Relaxed structures from a DFT study of these cases:
- MoOF4 adsorbed on a full inhibitor layer of butanethiol (bound by BuSH → C4H9S* + ½ H2; 5.9 per nm²) on bare Mo(110)
- the reaction [C4H9S]* + MoOF4 → F* + [C4H9S]MoOF3* at a full inhibitor layer of butanethiol (bound by BuSH → C4H9S* + ½ H2; 5.9 per nm²) on bare Mo(110)
- the reaction MoOF4 → MoOF3* + F* at a full inhibitor layer of butanethiol (bound by BuSH → C4H9S* + ½ H2; 5.9 per nm²) on bare Mo(110)
- MoOF4 adsorbed on a full inhibitor layer of butanethiol (bound by BuSH → C4H9S* + ½ H2; 5.9 per nm²), less one molecule per cell, on bare Mo(110)
- the reaction [C4H9S]* + MoOF4 → F* + [C4H9S]MoOF3* at a full inhibitor layer of butanethiol (bound by BuSH → C4H9S* + ½ H2; 5.9 per nm²), less one molecule per cell, on bare Mo(110)
- the reaction MoOF4 → MoF4* + O* at a full inhibitor layer of butanethiol (bound by BuSH → C4H9S* + ½ H2; 5.9 per nm²), less one molecule per cell, on bare Mo(110)
- the reaction MoOF4 → MoOF4* (between the inhibitors) at a full inhibitor layer of butanethiol (bound by BuSH → C4H9S* + ½ H2; 5.9 per nm²), less one molecule per cell, on bare Mo(110)
- the reaction MoOF4 → MoOF3* + F* at a full inhibitor layer of butanethiol (bound by BuSH → C4H9S* + ½ H2; 5.9 per nm²), less one molecule per cell, on bare Mo(110)

They can include metastable forms and reference structures, such as a clean host or a free molecule. Learned potentials proposed many of the starting structures, and made any amorphous part.

A slab (C32H72Mo88S8), relaxed in r2SCAN+rVV10 with the first 44 atoms held:
200
Lattice="12.9631 0 0 -6.1003 11.8623 0 0 0 27.5" pbc="T T F"
Mo 6.482 0 6
Mo 9.15 0.539 6
Mo 11.819 1.078 6
Mo 1.525 1.618 6
Mo 4.194 2.157 6
Mo 6.863 2.696 6
Mo 9.532 3.235 6
Mo -0.762 3.774 6
Mo 1.906 4.314 6
Mo 4.575 4.853 6
Mo 7.244 5.392 6
Mo -3.05 5.931 6
Mo -0.381 6.47 6
Mo 2.288 7.01 6
Mo 4.957 7.549 6
Mo 7.625 8.088 6
Mo -2.669 8.627 6
Mo 0 9.166 6
Mo 2.669 9.706 6
Mo 5.338 10.245 6
Mo -4.957 10.784 6
Mo -2.288 11.323 6
Mo 0 0 8.223
Mo 2.669 0.539 8.223
Mo 5.338 1.078 8.223
Mo 8.007 1.618 8.223
Mo 10.676 2.157 8.223
Mo 0.381 2.696 8.223
Mo 3.05 3.235 8.223
Mo 5.719 3.774 8.223
Mo 8.388 4.314 8.223
Mo -1.906 4.853 8.223
Mo 0.763 5.392 8.223
Mo 3.431 5.931 8.223
Mo 6.1 6.47 8.223
Mo 8.769 7.01 8.223
Mo -1.525 7.549 8.223
Mo 1.144 8.088 8.223
Mo 3.813 8.627 8.223
Mo 6.482 9.166 8.223
Mo -3.813 9.706 8.223
Mo -1.144 10.245 8.223
Mo 1.525 10.784 8.223
Mo 4.194 11.323 8.223
Mo 9.147 0.542 10.448
Mo 11.79 1.097 10.422
Mo 1.537 1.595 10.445
Mo 6.836 2.725 10.442
Mo 1.883 4.337 10.434
Mo 7.254 5.378 10.441
Mo -3.057 5.948 10.443
Mo 2.658 9.727 10.439
Mo 5.361 10.222 10.427
Mo -2.305 11.339 10.426
Mo 0.392 11.846 10.439
Mo 4.184 2.16 10.459
Mo 9.541 3.232 10.462
Mo -0.774 3.772 10.461
Mo 4.551 4.857 10.463
Mo -0.38 6.47 10.477
Mo 2.295 7.005 10.46
Mo 4.965 7.544 10.461
Mo 7.607 8.09 10.45
Mo -2.657 8.617 10.461
Mo 0.014 9.165 10.468
Mo -4.948 10.781 10.457
Mo 7.993 1.605 12.542
Mo 5.331 1.047 12.572
Mo 0.374 2.65 12.567
Mo 3.076 3.249 12.596
Mo -1.93 4.797 12.59
Mo 6.138 6.486 12.589
Mo 8.786 6.978 12.648
Mo 1.134 8.062 12.623
Mo 3.85 8.649 12.568
Mo -3.79 9.699 12.566
Mo -1.121 10.24 12.583
Mo 4.237 11.274 12.581
Mo 6.851 11.859 12.569
Mo 10.654 2.117 12.696
Mo 5.769 3.747 12.714
Mo 8.4 4.33 12.65
Mo 0.809 5.411 12.66
Mo 3.394 5.884 12.677
Mo -1.539 7.556 12.708
Mo 6.515 9.172 12.686
Mo 1.542 10.799 12.748
Mo 2.655 0.517 12.786
S 9.159 0.539 14.342
S 4.63 7.245 14.342
S 4.003 1.977 14.39
S -0.419 4.064 14.351
S 0.213 9.522 14.439
S -4.877 11.014 14.42
S 7.24 3.699 14.713
S -2.847 6.765 14.672
H 7.29 5.995 15.534
H -2.708 8.998 15.636
H 0.833 0.923 15.946
H 0.319 11.355 15.935
C 7.107 5.023 16
C -2.983 8.02 16.039
H 4.003 3.646 16.057
C 0.142 10.294 16.131
C -5.177 11.71 16.128
C 9.138 0.701 16.186
C 3.903 2.561 16.157
C -0.284 4.27 16.178
H 1.821 4.706 16.165
H 0.796 6.124 16.235
C 4.38 7.347 16.164
H 10.122 2.6 16.34
H 3.319 7.573 16.291
H -4.039 8.05 16.325
H 8.151 1.108 16.422
H 11.213 1.218 16.375
H 6.073 4.991 16.356
H 4.988 9.389 16.375
H 6.809 11.322 16.427
H 2.883 2.339 16.485
H -1.231 4.722 16.483
H 6.312 8.237 16.453
H -0.896 10.177 16.452
H 5.941 2.122 16.623
H -0.23 3.255 16.577
C 0.904 5.101 16.617
H 4.582 6.356 16.576
H 3.118 11.546 16.573
C 10.241 1.583 16.731
H -3.119 11.623 16.721
H 9.097 4.844 16.768
C 5.275 8.407 16.774
H 2.129 9.76 16.753
H -1.051 7.595 16.854
C 4.956 2.002 17.089
C 8.07 4.734 17.137
C -4.104 11.385 17.141
H 4.805 0.927 17.239
C -2.095 7.584 17.191
C 1.108 9.735 17.152
H 0.882 8.68 17.345
H -4.102 10.31 17.341
H 7.961 3.686 17.444
H -2.319 6.539 17.44
C 1.013 5.1 18.141
H 7.98 6.681 18.055
H 1.852 1.366 18.241
H -2.038 9.481 18.206
H 1.173 11.599 18.216
C 10.203 1.584 18.259
H 5.095 3.8 18.252
H 3.133 5.527 18.301
C 7.844 5.633 18.347
H 2.111 6.96 18.331
C 5.197 8.405 18.297
C 1.783 0.291 18.445
C 4.928 2.731 18.432
C -2.244 8.433 18.447
C 1.02 10.54 18.449
H 1.109 4.065 18.491
H 10.278 0.55 18.616
H 9.221 1.944 18.589
H -0.677 2.064 18.615
H -1.742 3.469 18.592
H 0.076 5.476 18.567
H 4.152 8.497 18.605
H 7.078 9.425 18.642
H 5.682 10.499 18.573
H 6.8 5.539 18.669
C 2.181 5.922 18.665
H 5.539 7.435 18.671
H 0.763 0.116 18.802
H -3.289 8.402 18.781
H 0 10.463 18.843
C 11.295 2.425 18.902
H 3.927 2.65 18.873
C 6.024 9.519 18.92
H 6.973 2.287 18.993
H 3.804 0.016 19.186
H 9.812 5.359 19.214
H 3.042 10.264 19.171
H -0.285 7.983 19.264
C 5.968 2.215 19.417
C 8.763 5.292 19.512
C 2.016 10.109 19.514
C -3.326 11.769 19.536
C -1.332 7.981 19.58
H 5.793 1.167 19.668
H 2.215 5.924 19.757
H 1.905 9.051 19.762
H -3.461 10.728 19.836
H 8.588 4.27 19.859
H -1.576 6.965 19.899
H 11.231 2.394 19.992
H 5.963 9.511 20.011
H 5.957 2.788 20.347
H 2.656 0.53 20.424
H 8.613 5.965 20.358
H 1.886 10.684 20.434
H -1.417 8.634 20.452

A slab (C32F4H72Mo89OS8), relaxed in r2SCAN+rVV10 with the first 44 atoms held:
206
Lattice="12.9631 0 0 -6.1003 11.8623 0 0 0 30" pbc="T T F"
Mo 6.482 0 6
Mo 9.15 0.539 6
Mo 11.819 1.078 6
Mo 1.525 1.618 6
Mo 4.194 2.157 6
Mo 6.863 2.696 6
Mo 9.532 3.235 6
Mo -0.762 3.774 6
Mo 1.906 4.314 6
Mo 4.575 4.853 6
Mo 7.244 5.392 6
Mo -3.05 5.931 6
Mo -0.381 6.47 6
Mo 2.288 7.01 6
Mo 4.957 7.549 6
Mo 7.625 8.088 6
Mo -2.669 8.627 6
Mo 0 9.166 6
Mo 2.669 9.706 6
Mo 5.338 10.245 6
Mo -4.957 10.784 6
Mo -2.288 11.323 6
Mo 0 0 8.223
Mo 2.669 0.539 8.223
Mo 5.338 1.078 8.223
Mo 8.007 1.618 8.223
Mo 10.676 2.157 8.223
Mo 0.381 2.696 8.223
Mo 3.05 3.235 8.223
Mo 5.719 3.774 8.223
Mo 8.388 4.314 8.223
Mo -1.906 4.853 8.223
Mo 0.763 5.392 8.223
Mo 3.431 5.931 8.223
Mo 6.1 6.47 8.223
Mo 8.769 7.01 8.223
Mo -1.525 7.549 8.223
Mo 1.144 8.088 8.223
Mo 3.813 8.627 8.223
Mo 6.482 9.166 8.223
Mo -3.813 9.706 8.223
Mo -1.144 10.245 8.223
Mo 1.525 10.784 8.223
Mo 4.194 11.323 8.223
Mo 11.807 1.131 10.411
Mo 1.53 1.624 10.432
Mo 4.213 2.13 10.428
Mo 6.879 2.707 10.416
Mo 4.584 4.833 10.435
Mo -3.063 5.964 10.432
Mo 2.292 6.992 10.377
Mo 7.592 8.094 10.44
Mo 2.666 9.711 10.434
Mo 5.349 10.244 10.449
Mo -4.952 10.795 10.424
Mo -2.297 11.329 10.441
Mo 9.137 0.517 10.458
Mo 9.516 3.234 10.469
Mo -0.768 3.799 10.508
Mo 1.888 4.297 10.474
Mo 7.216 5.377 10.465
Mo -0.39 6.476 10.47
Mo 4.973 7.556 10.5
Mo -2.653 8.618 10.475
Mo -0.004 9.156 10.45
Mo 0.397 11.843 10.508
Mo -0.014 0.113 12.523
Mo 5.402 1.103 12.527
Mo 3.09 3.088 12.529
Mo 1.253 8.046 12.516
Mo -3.804 9.651 12.521
Mo 10.642 2.125 12.578
Mo 8.395 4.349 12.566
Mo -1.906 4.872 12.638
Mo 3.381 5.91 12.61
Mo 8.75 6.982 12.628
Mo 3.835 8.601 12.619
Mo 4.196 11.348 12.584
Mo 2.628 0.443 12.726
Mo 0.804 5.401 12.715
Mo 6.086 6.56 12.741
Mo -1.522 7.558 12.743
Mo 6.54 9.302 12.728
Mo -1.215 10.282 12.746
Mo 1.5 10.715 12.715
Mo 7.976 1.623 12.759
Mo 5.687 3.792 12.787
Mo 0.427 2.683 12.877
O 4.843 5.329 13.927
S 0 8.845 14.345
S -5.086 10.84 14.339
S 4.304 0.119 14.436
S 8.865 0.085 14.437
S -1.382 3.339 14.416
S 5.333 8.143 14.44
S 7.344 3.353 14.507
F 4.066 3.065 14.57
Mo 2.677 4.566 14.59
S -2.942 6.682 14.644
F 0.932 5.625 14.878
F 1.361 3.04 14.955
H -0.065 0.574 15.736
H 5.725 1.389 15.868
H 7.663 5.288 15.861
H -0.533 7.233 15.947
H 8.635 8.17 15.919
H -2.675 8.771 15.863
C -3.283 7.879 16.032
C -5.756 11.449 15.969
C 4.85 0.775 16.079
C 7.554 4.234 16.13
C -0.089 8.219 16.076
C 8.619 0.569 16.218
H 8.823 1.641 16.228
C -1.685 3.331 16.244
H 1.925 7.492 16.206
H 6.381 10.771 16.194
C 4.986 8.119 16.25
H 7.556 0.428 16.409
H 4.045 1.441 16.396
H 10.533 4.12 16.378
F 3.26 5.158 16.402
H 4.368 7.223 16.37
H 4.359 9 16.41
H 10.827 2.36 16.466
H 8.496 3.885 16.56
H 5.465 4.392 16.604
H -0.777 8.871 16.61
H -0.13 10.928 16.716
H 2.106 0.425 16.839
H 0.052 4.487 16.757
C 1.234 8.107 16.789
H 1.69 9.096 16.915
H 4.425 11.713 16.915
H 0.259 2.771 16.977
C 6.375 3.972 17.043
H 6.788 7.215 16.999
H 6.21 2.895 17.127
C -0.46 3.585 17.101
H 6.811 8.969 17.051
H -4.173 10.558 17.115
C -4.724 11.504 17.071
C -0.962 11.542 17.08
C 6.169 8.096 17.2
H -1.827 10.875 17.162
C 3.374 11.699 17.228
H -2.067 6.65 17.315
H 3.075 10.647 17.284
C -3.008 7.21 17.368
H 9.176 6.462 17.568
H 0.471 6.503 17.981
C 0.975 7.461 18.15
H 6.262 1.008 18.345
H -2.158 8.937 18.311
H 0.115 0.824 18.357
C 6.587 4.537 18.444
H 6.806 5.605 18.375
H 2.909 6.562 18.403
C -5.378 11.775 18.422
C 5.482 0.247 18.456
C -2.93 8.192 18.53
C 9.332 0.489 18.606
H 9.755 1.498 18.563
C -0.84 3.725 18.573
C 5.642 8.066 18.636
H -3.871 8.744 18.603
H 6.885 10.96 18.636
H -1.483 4.605 18.702
H 0.273 8.083 18.718
H 8.27 0.619 18.832
H 4.469 4.721 18.836
H 5.042 7.161 18.763
H 4.949 8.905 18.766
H 4.61 0.772 18.855
H -1.442 2.863 18.887
H 7.471 4.073 18.901
C 2.243 7.232 18.951
H 0.713 10.502 19.044
H 1.044 4.644 19.133
H 2.77 8.174 19.123
C 5.361 4.32 19.323
H 2.39 0.899 19.387
H 0.976 2.914 19.432
C -0.156 11.039 19.436
H 5.188 3.254 19.491
C 0.39 3.836 19.466
H 4.951 11.407 19.536
C 1.731 0.044 19.553
H 7.43 7.315 19.616
H -0.943 10.303 19.618
H -3.741 11.013 19.623
C 6.704 8.123 19.723
H 7.255 9.066 19.703
C 3.887 11.555 19.725
H -1.638 7.021 19.815
H 3.424 10.569 19.821
H 2.031 6.786 19.925
C -2.615 7.511 19.855
H -3.356 6.744 20.09
H 5.471 4.799 20.298
H 0.125 11.47 20.399
H 1.239 0.186 20.517
H 0.117 4.023 20.506
H 9.885 0.201 20.685
H 6.249 8.03 20.711
H -2.599 8.224 20.683

A slab (C32F4H72Mo89OS8, net moment 1 μB), relaxed in r2SCAN+rVV10 with the first 44 atoms held:
206
Lattice="12.9631 0 0 -6.1003 11.8623 0 0 0 30" pbc="T T F"
Mo 6.482 0 6
Mo 9.15 0.539 6
Mo 11.819 1.078 6
Mo 1.525 1.618 6
Mo 4.194 2.157 6
Mo 6.863 2.696 6
Mo 9.532 3.235 6
Mo -0.762 3.774 6
Mo 1.906 4.314 6
Mo 4.575 4.853 6
Mo 7.244 5.392 6
Mo -3.05 5.931 6
Mo -0.381 6.47 6
Mo 2.288 7.01 6
Mo 4.957 7.549 6
Mo 7.625 8.088 6
Mo -2.669 8.627 6
Mo 0 9.166 6
Mo 2.669 9.706 6
Mo 5.338 10.245 6
Mo -4.957 10.784 6
Mo -2.288 11.323 6
Mo 0 0 8.223
Mo 2.669 0.539 8.223
Mo 5.338 1.078 8.223
Mo 8.007 1.618 8.223
Mo 10.676 2.157 8.223
Mo 0.381 2.696 8.223
Mo 3.05 3.235 8.223
Mo 5.719 3.774 8.223
Mo 8.388 4.314 8.223
Mo -1.906 4.853 8.223
Mo 0.763 5.392 8.223
Mo 3.431 5.931 8.223
Mo 6.1 6.47 8.223
Mo 8.769 7.01 8.223
Mo -1.525 7.549 8.223
Mo 1.144 8.088 8.223
Mo 3.813 8.627 8.223
Mo 6.482 9.166 8.223
Mo -3.813 9.706 8.223
Mo -1.144 10.245 8.223
Mo 1.525 10.784 8.223
Mo 4.194 11.323 8.223
Mo 9.134 0.519 10.433
Mo 11.794 1.12 10.403
Mo 1.535 1.64 10.442
Mo 6.866 2.706 10.393
Mo -3.065 5.962 10.439
Mo 2.292 6.978 10.425
Mo 7.601 8.105 10.426
Mo 2.656 9.704 10.431
Mo 5.346 10.227 10.439
Mo -4.95 10.803 10.423
Mo -2.292 11.343 10.449
Mo 4.198 2.144 10.465
Mo 9.532 3.235 10.454
Mo -0.772 3.796 10.496
Mo 1.908 4.315 10.468
Mo 4.565 4.84 10.461
Mo 7.235 5.38 10.469
Mo -0.393 6.491 10.458
Mo 4.967 7.541 10.494
Mo -2.653 8.631 10.481
Mo 0 9.156 10.458
Mo 0.378 11.835 10.485
Mo -0.004 0.059 12.494
Mo 1.243 8.071 12.545
Mo -3.801 9.666 12.522
Mo 4.227 11.305 12.547
Mo 5.397 1.113 12.559
Mo 7.993 1.584 12.564
Mo 10.615 2.074 12.65
Mo 8.401 4.313 12.618
Mo -1.922 4.83 12.61
Mo 8.776 6.988 12.632
Mo 3.844 8.572 12.615
Mo 2.633 0.473 12.748
Mo 0.364 2.754 12.689
Mo 3.011 3.144 12.695
Mo 5.789 3.723 12.708
Mo 0.749 5.432 12.716
Mo 3.389 5.905 12.714
Mo 6.139 6.578 12.662
Mo 6.559 9.297 12.74
Mo -1.171 10.292 12.744
Mo 1.563 10.758 12.702
Mo -1.545 7.563 12.751
O 5.036 5.27 13.728
S 8.974 0.323 14.393
S -1.345 3.325 14.407
S 5.344 8.134 14.447
S -0.045 8.832 14.372
S -5.087 10.898 14.381
S 4.311 0.129 14.472
F 3.716 3.172 14.747
S 7.306 3.547 14.676
S -2.967 6.727 14.693
Mo 1.996 4.266 14.759
F 0.445 5.588 14.87
F 2.97 5.974 15.012
H 7.133 5.835 15.465
H -0.082 0.784 15.555
H 8.482 8.222 15.814
H -2.866 8.913 15.779
H 5.726 1.426 15.929
C -5.849 11.666 15.904
H 9.883 3.264 16.006
C 7.072 4.867 15.966
C -3.427 7.997 15.983
C 4.794 0.883 16.1
F 1.412 2.945 16.065
C 10.957 3.082 16.113
H -0.543 7.304 16.077
C -0.208 8.34 16.135
H 6.239 11.047 16.12
C 8.411 0.442 16.171
C 4.915 8.435 16.213
H 4.409 9.403 16.201
H 1.375 11.744 16.189
H 8.175 1.505 16.279
H 4.003 1.613 16.275
H 11.121 2.029 16.347
H 5.027 5.389 16.373
H 4.169 7.662 16.414
H 5.346 3.691 16.51
H 1.84 7.83 16.519
H -1 8.965 16.544
H 7.948 4.765 16.614
C 5.77 4.673 16.739
H 1.988 0.639 16.808
H -1.443 5.027 16.809
C 1.053 8.455 16.956
H 1.419 9.489 16.957
H -0.388 11.038 17.049
H 10.377 0.356 17.064
C -1.364 3.988 17.143
H 6.623 7.482 17.124
H 6.717 9.236 17.091
C -4.908 11.799 17.074
H -0.299 3.753 17.213
C 6.031 8.396 17.239
H 3.345 10.742 17.237
C -1.208 11.744 17.227
C 3.268 11.834 17.247
H -4.442 10.835 17.304
H -2.127 11.151 17.272
H -2.19 6.993 17.438
C -3.184 7.447 17.38
H 9.068 6.635 17.576
H -0.073 1.386 18.023
C 0.439 0.455 18.295
C 5.926 4.786 18.252
H -2.606 9.322 18.251
H 0.438 6.954 18.361
C 0.724 8.012 18.382
H -4.306 8.952 18.421
H 6.002 1.224 18.493
C 10.933 3.816 18.506
H 9.896 4.172 18.457
H 6.389 5.743 18.518
C -3.308 8.509 18.466
C 8.878 0.438 18.619
C 5.109 0.592 18.561
H 8.718 1.522 18.583
H 6.618 4.009 18.603
H 3.884 5.412 18.622
C 5.406 8.452 18.632
H 6.521 11.594 18.56
H 4.271 1.274 18.734
H 10.878 2.748 18.75
H 4.129 3.676 18.73
H -0.162 8.561 18.722
H 4.689 9.279 18.657
H 4.817 7.542 18.775
H 1.796 11.856 18.811
C 4.585 4.642 18.961
H 2.732 7.628 19.091
H 2.066 1.496 19.264
H -1.208 5.613 19.39
C 1.859 8.22 19.369
H 2.167 9.269 19.398
C 1.346 0.706 19.491
H 10.8 0.571 19.617
C -1.278 4.547 19.61
H -0.035 10.794 19.588
H -0.259 4.161 19.702
H 6.949 9.533 19.717
C -0.867 11.489 19.732
C 9.824 0.104 19.764
H 7.103 7.777 19.803
C 6.385 8.599 19.785
H -1.774 10.891 19.843
H -4.192 11.667 19.754
C -3.042 7.969 19.864
H 3.884 10.89 19.852
H 4.678 4.724 20.046
H -1.995 7.682 19.981
H 9.316 7.082 20.067
H 0.777 1.015 20.371
H 1.566 7.928 20.38
H -1.77 4.438 20.578
H -3.272 8.712 20.632
H 5.401 0.156 20.671
H 9.425 0.458 20.717
H 5.858 8.601 20.741

A slab (C32H72Mo88S8), relaxed in r2SCAN+rVV10 with the first 44 atoms held:
200
Lattice="12.9631 0 0 -6.1003 11.8623 0 0 0 27.5" pbc="T T F"
Mo 6.482 0 6
Mo 9.15 0.539 6
Mo 11.819 1.078 6
Mo 1.525 1.618 6
Mo 4.194 2.157 6
Mo 6.863 2.696 6
Mo 9.532 3.235 6
Mo -0.762 3.774 6
Mo 1.906 4.314 6
Mo 4.575 4.853 6
Mo 7.244 5.392 6
Mo -3.05 5.931 6
Mo -0.381 6.47 6
Mo 2.288 7.01 6
Mo 4.957 7.549 6
Mo 7.625 8.088 6
Mo -2.669 8.627 6
Mo 0 9.166 6
Mo 2.669 9.706 6
Mo 5.338 10.245 6
Mo -4.957 10.784 6
Mo -2.288 11.323 6
Mo 0 0 8.223
Mo 2.669 0.539 8.223
Mo 5.338 1.078 8.223
Mo 8.007 1.618 8.223
Mo 10.676 2.157 8.223
Mo 0.381 2.696 8.223
Mo 3.05 3.235 8.223
Mo 5.719 3.774 8.223
Mo 8.388 4.314 8.223
Mo -1.906 4.853 8.223
Mo 0.763 5.392 8.223
Mo 3.431 5.931 8.223
Mo 6.1 6.47 8.223
Mo 8.769 7.01 8.223
Mo -1.525 7.549 8.223
Mo 1.144 8.088 8.223
Mo 3.813 8.627 8.223
Mo 6.482 9.166 8.223
Mo -3.813 9.706 8.223
Mo -1.144 10.245 8.223
Mo 1.525 10.784 8.223
Mo 4.194 11.323 8.223
Mo 11.803 1.101 10.446
Mo 6.838 2.731 10.44
Mo 1.883 4.341 10.415
Mo 7.607 8.093 10.43
Mo -2.66 8.607 10.434
Mo 2.675 9.722 10.433
Mo 5.357 10.222 10.429
Mo 0.396 11.84 10.448
Mo 9.147 0.546 10.454
Mo 1.54 1.616 10.47
Mo 4.189 2.158 10.458
Mo 9.531 3.23 10.458
Mo -0.775 3.753 10.46
Mo 4.538 4.865 10.456
Mo 7.239 5.368 10.456
Mo 9.912 5.912 10.463
Mo -0.385 6.466 10.45
Mo 2.286 7.035 10.466
Mo 4.968 7.549 10.463
Mo 0.017 9.173 10.476
Mo -4.944 10.791 10.452
Mo -2.29 11.322 10.458
Mo 8.015 1.631 12.546
Mo 5.337 1.078 12.551
Mo 0.409 2.748 12.616
Mo 3.05 3.268 12.622
Mo -1.939 4.833 12.6
Mo 0.786 5.411 12.567
Mo 3.391 5.888 12.618
Mo 6.076 6.465 12.609
Mo 8.77 6.985 12.567
Mo 1.158 8.076 12.587
Mo 3.806 8.625 12.609
Mo -3.777 9.669 12.584
Mo -1.136 10.182 12.646
Mo 4.23 11.285 12.56
Mo 6.854 11.813 12.565
Mo 5.751 3.776 12.72
Mo 8.354 4.313 12.697
Mo -1.486 7.56 12.661
Mo 6.512 9.169 12.672
Mo 2.657 0.508 12.753
Mo 10.699 2.134 12.76
Mo 1.524 10.798 12.773
S 9.129 0.497 14.334
S 3.977 1.923 14.373
S -2.804 6.4 14.417
S 5.263 7.927 14.419
S -4.799 10.969 14.398
S -0.69 2.267 14.713
S 0.014 10.63 14.735
S 7.123 3.673 14.75
H -0.786 4.633 15.253
H 0.276 8.283 15.383
H 1.571 3.747 15.555
H 7.185 5.943 15.628
C -0.544 3.734 15.827
C 0.039 9.211 15.919
H 5.704 9.73 15.909
C 6.787 4.998 16.003
H -2.917 8.198 15.971
H 1.657 0.689 16.132
H 5.699 5.1 16.06
C -3.09 7.127 16.108
C 5.791 8.65 16.051
C 8.921 0.496 16.173
C 4.063 2.264 16.196
H 4.495 3.265 16.247
H 6.847 8.387 16.157
C -4.88 11.552 16.164
H 7.852 0.667 16.318
H 8.807 6.976 16.292
H -0.992 9.132 16.279
H 9.609 2.511 16.396
C 0.863 3.823 16.39
H -5.95 11.671 16.358
H 3.031 2.32 16.543
H 0.879 5.957 16.456
H 3.064 11.343 16.489
H 5.885 1.212 16.554
H -1.289 3.612 16.618
H 10.825 1.294 16.74
H 3.237 5.294 16.71
H 2.014 9.312 16.751
H 4.455 0.263 16.883
C 9.766 1.536 16.874
H -3.159 10.506 16.92
C 4.881 1.268 16.983
H -1.196 6.71 17.024
H 3.904 8.358 17.021
H 1.05 2.968 17.054
C 1.125 5.127 17.132
C 0.983 9.483 17.079
H -2.39 5.446 17.239
C -2.257 6.533 17.218
H 5.044 7.049 17.249
C 4.961 8.137 17.207
H -4.683 9.684 17.217
C -4.208 10.67 17.192
C 7.376 4.571 17.336
H 8.47 4.649 17.296
H 0.915 10.541 17.354
H 7.162 3.505 17.482
C 2.574 5.27 17.58
H 5.503 10.828 17.901
H 0.451 5.21 17.993
H 0.677 7.581 18.041
H 2.731 6.193 18.143
H 2.881 4.433 18.215
C 0.663 8.641 18.308
C 9.442 1.629 18.362
H 7.05 6.415 18.402
H 2.31 0.432 18.53
C 4.959 1.66 18.457
H 8.412 1.978 18.489
H 5.419 2.651 18.544
C 6.839 5.348 18.531
H -2.502 8.21 18.53
C 5.391 8.747 18.544
H 5.746 5.258 18.553
C -2.653 7.127 18.566
H -0.364 8.864 18.619
H 3.947 10.354 18.573
C -4.301 11.327 18.57
H 10.343 3.57 18.661
H 9.234 6.981 18.717
H 6.472 8.618 18.671
C 5.026 10.22 18.673
H 9.488 0.632 18.814
H -5.352 11.549 18.784
H 6.768 0.557 18.916
H 3.947 1.766 18.866
H 11.427 2.223 19.005
C 10.392 2.567 19.092
H 2.631 8.596 19.214
H -0.814 11.52 19.22
C 5.743 0.649 19.283
H 4.923 8.182 19.358
C 1.611 8.888 19.472
H -2.67 10.252 19.517
H -0.813 6.699 19.635
H 5.323 10.625 19.643
C -1.887 6.537 19.742
H 1.627 9.947 19.747
C -3.722 10.483 19.696
H -2.049 5.459 19.815
H -4.255 9.534 19.792
C 7.421 4.86 19.851
H 8.509 4.963 19.862
H 7.193 3.802 20.008
H 10.149 2.649 20.153
H 5.788 0.932 20.336
H 1.316 8.317 20.355
H 7.023 5.419 20.7
H -2.202 6.986 20.686
H -3.788 11.003 20.654
